Relaxed surfaces of YSn3Ag4Te8 (R-3m)

Miller indices refer to the conventional cell with roughly a = 8.6 Å, c = 21.1 Å. A slab's termination, or an adsorbate's site, needn't be the most stable one. Unless it was free, the lattice is the bulk crystal's, which may come from another functional.

A (01-12) slab (8 Ag, 6 Sn, 16 Te and 2 Y atoms), relaxed in RPBE with the first 16 atoms held:
32
Lattice="8.7388 0 0 0 8.8023 0 0 0 24.6714" pbc="T T F"
Y 0 0.127 10.795
Ag 4.369 0.127 10.795
Te 2.218 2.325 10.769
Te 6.521 2.325 10.769
Sn 0 4.528 10.795
Ag 4.369 4.528 10.795
Te 2.218 6.731 10.82
Te 6.521 6.731 10.82
Te 0 0.122 13.918
Te 4.369 0.095 13.851
Sn 2.185 2.359 13.895
Sn 6.554 2.359 13.895
Te 0 4.622 13.939
Te 4.369 4.595 13.873
Ag 2.185 6.76 13.895
Ag 6.554 6.76 13.895
Te 0 0.161 7.626
Te 0 4.418 7.721
Te 4.369 4.43 7.694
Te 4.369 0.25 7.838
Ag 2.153 2.319 7.84
Ag 6.585 2.319 7.84
Sn 2.26 6.718 7.852
Sn 6.479 6.718 7.852
Sn 4.369 0.097 16.849
Y 4.369 4.656 16.827
Ag 0 0.126 16.892
Ag 0 4.551 16.864
Te 2.163 2.428 17.047
Te 6.575 2.428 17.047
Te 2.136 6.748 17.084
Te 6.603 6.748 17.084

A (01-12) slab (8 Ag, 6 Sn, 16 Te and 2 Y atoms), relaxed in RPBE with the first 16 atoms held:
32
Lattice="8.7388 0 0 0 8.8023 0 0 0 24.6714" pbc="T T F"
Te 0 0.161 6.376
Te 4.369 4.43 6.444
Te 0 4.418 6.471
Te 4.369 0.25 6.588
Ag 2.153 2.319 6.59
Ag 6.585 2.319 6.59
Sn 2.26 6.718 6.602
Sn 6.479 6.718 6.602
Y 0 0.127 9.545
Ag 4.369 0.127 9.545
Te 2.218 2.325 9.519
Te 6.521 2.325 9.519
Sn 0 4.528 9.545
Ag 4.369 4.528 9.545
Te 2.218 6.731 9.57
Te 6.521 6.731 9.57
Te 4.369 4.706 12.542
Te 4.369 0.08 12.661
Te 0 0.159 12.704
Te 0 4.703 12.719
Sn 2.131 2.35 12.868
Sn 6.607 2.35 12.868
Ag 2.387 6.587 13.482
Ag 6.352 6.587 13.482
Ag 0 7.275 15.015
Y 4.369 4.631 15.518
Ag 0 4.325 15.648
Sn 4.369 0.144 15.656
Te 2.221 2.483 15.92
Te 6.518 2.483 15.92
Te 2.354 6.793 16.435
Te 6.385 6.793 16.435

A (01-12) slab with H added as an adsorbate (8 Ag, 1 H, 6 Sn, 16 Te and 2 Y atoms), relaxed in RPBE with the first 16 atoms held:
33
Lattice="8.7388 0 0 0 8.8023 0 0 0 24.6714" pbc="T T F"
Te 0 0.161 6.376
Te 4.369 4.43 6.444
Te 0 4.418 6.471
Te 4.369 0.25 6.588
Ag 2.153 2.319 6.59
Ag 6.585 2.319 6.59
Sn 2.26 6.718 6.602
Sn 6.479 6.718 6.602
Y 0 0.127 9.545
Ag 4.369 0.127 9.545
Te 2.218 2.325 9.519
Te 6.521 2.325 9.519
Sn 0 4.528 9.545
Ag 4.369 4.528 9.545
Te 2.218 6.731 9.57
Te 6.521 6.731 9.57
Sn 2.113 2.176 12.559
Ag 2.153 6.718 12.642
Sn 6.616 2.351 12.667
Te 8.685 8.788 12.698
Ag 6.491 6.588 12.787
Te 4.41 8.727 12.79
Te 4.252 4.633 12.942
Te 8.727 4.676 12.894
Ag 0.87 3.328 15.357
Ag 7.688 5.623 15.475
Sn 4.826 0.356 15.646
Y 4.234 4.341 15.938
Te 6.721 2.482 16.02
Te 2.685 1.789 16.838
Te 1.522 5.739 17.003
Te 5.743 6.801 17.042
H 1.24 4.819 18.375

A (01-12) slab with H added as an adsorbate (8 Ag, 1 H, 6 Sn, 16 Te and 2 Y atoms), relaxed in RPBE with the first 16 atoms held:
33
Lattice="8.7388 0 0 0 8.8023 0 0 0 24.6714" pbc="T T F"
Te 0 0.161 6.376
Te 4.369 4.43 6.444
Te 0 4.418 6.471
Te 4.369 0.25 6.588
Ag 2.153 2.319 6.59
Ag 6.585 2.319 6.59
Sn 2.26 6.718 6.602
Sn 6.479 6.718 6.602
Y 0 0.127 9.545
Ag 4.369 0.127 9.545
Te 2.218 2.325 9.519
Te 6.521 2.325 9.519
Sn 0 4.528 9.545
Ag 4.369 4.528 9.545
Te 2.218 6.731 9.57
Te 6.521 6.731 9.57
Sn 2.121 2.171 12.56
Sn 6.619 2.348 12.668
Ag 2.163 6.712 12.65
Te 8.69 8.785 12.695
Ag 6.496 6.579 12.775
Te 4.417 8.716 12.767
Te 8.737 4.672 12.904
Te 4.255 4.621 12.965
Ag 0.867 3.367 15.364
Ag 7.638 5.561 15.462
Sn 4.827 0.333 15.624
Te 6.7 2.468 16.036
Y 4.196 4.312 15.972
H 1.697 6.872 16.289
Te 2.649 1.721 16.798
Te 5.738 6.788 17.037
Te 1.52 5.517 17.267

A (01-12) slab with CO added as an adsorbate (8 Ag, 1 C, 1 O, 6 Sn, 16 Te and 2 Y atoms), relaxed in RPBE with the first 16 atoms held:
34
Lattice="8.7388 0 0 0 8.8023 0 0 0 24.6714" pbc="T T F"
Te 0 0.161 6.376
Te 4.369 4.43 6.444
Te 0 4.418 6.471
Te 4.369 0.25 6.588
Ag 2.153 2.319 6.59
Ag 6.585 2.319 6.59
Sn 2.26 6.718 6.602
Sn 6.479 6.718 6.602
Y 0 0.127 9.545
Ag 4.369 0.127 9.545
Te 2.218 2.325 9.519
Te 6.521 2.325 9.519
Sn 0 4.528 9.545
Ag 4.369 4.528 9.545
Te 2.218 6.731 9.57
Te 6.521 6.731 9.57
Te 8.699 0.145 12.705
Sn 6.666 2.471 12.687
Te 0.025 4.635 12.731
Te 4.233 4.718 12.726
Te 4.419 8.801 12.671
Sn 2.218 2.18 12.765
Ag 6.493 5.973 13.882
Ag 2.614 6.888 13.958
Ag 8.642 7.44 15.101
Sn 4.819 0.579 15.485
Ag 0.585 4.367 15.526
Y 4.158 4.599 15.793
Te 6.707 2.736 15.869
Te 2.411 2.048 16.125
Te 6.162 7.042 16.54
Te 1.964 6.475 16.75
C 4.406 4.134 18.318
O 4.504 3.918 19.436

A (01-12) slab (8 Ag, 6 Sn, 16 Te and 2 Y atoms), relaxed in RPBE with the first 16 atoms held:
32
Lattice="8.7388 0 0 0 8.8023 0 0 0 24.6714" pbc="T T F"
Te 0 0.161 6.376
Te 4.369 4.43 6.444
Te 0 4.418 6.471
Te 4.369 0.25 6.588
Ag 2.153 2.319 6.59
Ag 6.585 2.319 6.59
Sn 2.26 6.718 6.602
Sn 6.479 6.718 6.602
Y 0 0.127 9.545
Ag 4.369 0.127 9.545
Te 2.218 2.325 9.519
Te 6.521 2.325 9.519
Sn 0 4.528 9.545
Ag 4.369 4.528 9.545
Te 2.218 6.731 9.57
Te 6.521 6.731 9.57
Sn 2.153 2.235 12.563
Te 8.699 0.153 12.707
Sn 6.682 2.515 12.722
Te 4.277 4.703 12.744
Te 4.424 0.038 12.839
Te 0.013 4.689 12.765
Ag 6.438 6.311 13.647
Ag 2.642 6.911 14.011
Ag 8.678 7.395 15.095
Ag 0.953 3.789 15.372
Sn 4.891 0.605 15.643
Y 4.311 4.593 15.748
Te 6.843 2.716 15.84
Te 6.219 7.005 16.528
Te 1.91 6.173 16.668
Te 2.787 2.101 16.799
